Relaxed structures: Fm-3m Ir(111) on Pnma Co2Si(001)

8 cells of Ir(111) on 3 of Co2Si(001), with [1-21] along [100]; the film is strained by +2.2% and +1.3% in the plane and −0.7% along its normal. The learned potential PET-MAD placed the film on the substrate, for up to three pairs of terminations. DFT then relaxed up to 6 Å on each side of the interface, with the rest of the substrate held and the rest of the film rigid, and the same atoms of each slab alone.

The interface (Co48Ir48Si24), relaxed in r2SCAN+rVV10:
120
Lattice="0 4.7977 0 -10.9778 0 0 0 0 40.32" pbc="T T F"
Co -10.064 1.403 7.447
Co -6.404 1.403 7.447
Co -2.745 1.403 7.447
Si -10.066 3.732 7.599
Si -6.407 3.732 7.599
Si -2.747 3.732 7.599
Co -8.235 0.183 8.363
Co -4.576 0.183 8.363
Co -0.917 0.183 8.363
Co -8.236 2.614 8.717
Co -4.577 2.614 8.717
Co -0.918 2.614 8.717
Si -10.064 1.503 9.631
Si -6.405 1.503 9.631
Si -2.746 1.503 9.631
Co -10.064 3.973 9.893
Co -6.405 3.973 9.893
Co -2.745 3.973 9.893
Co -8.235 0.811 10.734
Co -4.576 0.811 10.734
Co -0.917 0.811 10.734
Si -8.233 3.324 11.016
Si -4.574 3.324 11.016
Si -0.915 3.324 11.016
Co -10.063 2.221 11.833
Co -6.404 2.221 11.833
Co -2.744 2.221 11.833
Co -10.063 4.617 12.265
Co -6.404 4.617 12.265
Co -2.745 4.617 12.265
Si -8.233 0.953 13.031
Si -4.574 0.953 13.031
Si -0.915 0.953 13.031
Co -8.233 3.225 13.317
Co -4.574 3.225 13.317
Co -0.915 3.225 13.317
Co -10.063 1.573 14.222
Co -6.404 1.573 14.222
Co -2.744 1.573 14.222
Si -10.063 3.844 14.508
Si -6.404 3.844 14.508
Si -2.744 3.844 14.508
Co -8.236 0.2 15.291
Co -4.572 0.2 15.291
Co -0.915 0.205 15.3
Co -8.243 2.587 15.711
Co -4.564 2.587 15.71
Co -0.916 2.594 15.725
Si -6.404 1.461 16.529
Si -10.072 1.48 16.556
Si -2.737 1.48 16.558
Co -10.069 4.003 16.812
Co -6.404 3.99 16.785
Co -2.74 4.003 16.812
Co -8.24 0.826 17.712
Co -4.569 0.822 17.715
Co -0.915 0.831 17.744
Si -8.242 3.297 17.884
Si -4.566 3.291 17.88
Si -0.915 3.312 17.911
Co -6.405 2.195 18.768
Co -10.046 2.19 18.891
Co -2.762 2.19 18.891
Co -6.408 4.625 19.144
Co -10.037 4.606 19.23
Co -2.769 4.606 19.233
Si -8.193 1.015 20.038
Si -4.615 1.014 20.038
Si -0.915 1.061 20.041
Co -0.912 3.325 20.102
Co -8.184 3.363 20.095
Co -4.631 3.375 20.088
Ir -6.379 4.541 21.782
Ir -10.464 2.252 21.93
Ir -2.287 2.247 21.95
Ir -9.155 4.631 21.983
Ir -3.6 4.624 21.972
Ir -7.718 2.188 22.108
Ir -5.03 2.19 22.107
Ir -0.885 4.657 22.09
Ir -10.495 0.626 24.198
Ir -7.754 0.563 24.198
Ir -5 0.561 24.195
Ir -2.257 0.623 24.197
Ir -9.121 2.998 24.22
Ir -6.376 3.017 24.227
Ir -3.63 3 24.221
Ir -0.887 2.973 24.202
Ir -9.112 1.402 26.394
Ir -6.376 1.395 26.377
Ir -3.64 1.401 26.392
Ir -0.888 1.405 26.407
Ir -10.498 3.809 26.375
Ir -7.752 3.788 26.407
Ir -5 3.788 26.408
Ir -2.254 3.808 26.377
Ir -10.494 2.211 28.594
Ir -7.749 2.211 28.594
Ir -5.005 2.211 28.594
Ir -2.26 2.211 28.594
Ir -9.121 4.609 28.594
Ir -6.377 4.609 28.594
Ir -3.632 4.609 28.594
Ir -0.888 4.609 28.594
Ir -10.492 0.617 30.78
Ir -7.747 0.617 30.78
Ir -5.003 0.617 30.78
Ir -2.258 0.617 30.78
Ir -9.119 3.015 30.78
Ir -6.375 3.015 30.78
Ir -3.63 3.015 30.78
Ir -0.886 3.015 30.78
Ir -9.118 1.421 32.917
Ir -6.373 1.421 32.917
Ir -3.629 1.421 32.917
Ir -0.884 1.421 32.917
Ir -10.49 3.819 32.917
Ir -7.745 3.819 32.917
Ir -5.001 3.819 32.917
Ir -2.256 3.819 32.917

The strained slab of Fm-3m Ir(111) alone (Ir48), relaxed in r2SCAN+rVV10:
48
Lattice="0 4.7977 0 -10.9778 0 0 0 0 24" pbc="T T F"
Ir -10.497 2.204 6.583
Ir -7.752 2.204 6.583
Ir -5.008 2.204 6.583
Ir -2.264 2.204 6.583
Ir -9.125 4.603 6.583
Ir -6.38 4.603 6.583
Ir -3.636 4.603 6.583
Ir -0.891 4.603 6.583
Ir -10.497 0.624 8.726
Ir -7.753 0.624 8.726
Ir -5.008 0.624 8.726
Ir -2.264 0.624 8.726
Ir -9.125 3.022 8.726
Ir -6.38 3.022 8.726
Ir -3.636 3.022 8.726
Ir -0.891 3.022 8.726
Ir -9.125 1.421 10.908
Ir -6.381 1.421 10.908
Ir -3.636 1.421 10.908
Ir -0.892 1.421 10.908
Ir -10.497 3.82 10.908
Ir -7.753 3.82 10.908
Ir -5.008 3.82 10.908
Ir -2.264 3.82 10.908
Ir -10.499 2.225 13.112
Ir -7.754 2.225 13.112
Ir -5.01 2.225 13.112
Ir -2.265 2.225 13.112
Ir -9.127 4.624 13.112
Ir -6.382 4.624 13.112
Ir -3.638 4.624 13.112
Ir -0.893 4.624 13.112
Ir -10.497 0.631 15.298
Ir -7.752 0.631 15.298
Ir -5.008 0.631 15.298
Ir -2.263 0.631 15.298
Ir -9.124 3.03 15.298
Ir -6.38 3.03 15.298
Ir -3.636 3.03 15.298
Ir -0.891 3.03 15.298
Ir -9.123 1.435 17.434
Ir -6.378 1.435 17.434
Ir -3.634 1.435 17.434
Ir -0.889 1.435 17.434
Ir -10.495 3.834 17.434
Ir -7.751 3.834 17.434
Ir -5.006 3.834 17.434
Ir -2.262 3.834 17.434
